Relaxed structures: RbFeCl3

A uniaxial stress strained RbFeCl3 along [001]. Positive strain is tensile. The atoms and the rest of the lattice relaxed, so that the only stress is the imposed one.

RbFeCl3 (Pm-3m), spin-polarized, relaxed in PBEsol (GPAW):
{"group": "Pm-3m", "cell": {"a": 4.856}, "sites": [["Cl", "3c", 0, 0.5, 0.5], ["Fe", "1b", 0.5, 0.5, 0.5], ["Rb", "1a", 0, 0, 0]]}

RbFeCl3 (Pm-3m), -1.5% uniaxial strain along [001], spin-polarized, relaxed in PBEsol (GPAW):
{"group": "P4/mmm", "cell": {"a": 4.878, "c": 4.783}, "sites": [["Cl", "1c", 0.5, 0.5, 0], ["Cl", "2e", 0, 0.5, 0.5], ["Fe", "1d", 0.5, 0.5, 0.5], ["Rb", "1a", 0, 0, 0]]}

RbFeCl3 (Pm-3m), -1.5% uniaxial strain along [001], spin-polarized, relaxed in r2SCAN (VASP) (doubtful: the cells may be in different spin or electronic states, so their differences needn't come from the stated change):
{"group": "I4/mmm", "cell": {"a": 6.992, "c": 9.713}, "sites": [["Cl", "4e", 0, 0, 0.2499], ["Cl", "8h", 0.2498, 0.2498, 0], ["Fe", "2a", 0, 0, 0], ["Fe", "2b", 0, 0, 0.5], ["Rb", "4d", 0, 0.5, 0.25]]}

RbFeCl3 (Pm-3m), -0.75% uniaxial strain along [001], spin-polarized, relaxed in PBEsol (GPAW):
{"group": "P4/mmm", "cell": {"a": 4.867, "c": 4.82}, "sites": [["Cl", "1c", 0.5, 0.5, 0], ["Cl", "2e", 0, 0.5, 0.5], ["Fe", "1d", 0.5, 0.5, 0.5], ["Rb", "1a", 0, 0, 0]]}

RbFeCl3 (Pm-3m), +0.75% uniaxial strain along [001], spin-polarized, relaxed in PBEsol (GPAW):
{"group": "P4/mmm", "cell": {"a": 4.846, "c": 4.892}, "sites": [["Cl", "1c", 0.5, 0.5, 0], ["Cl", "2e", 0, 0.5, 0.5], ["Fe", "1d", 0.5, 0.5, 0.5], ["Rb", "1a", 0, 0, 0]]}
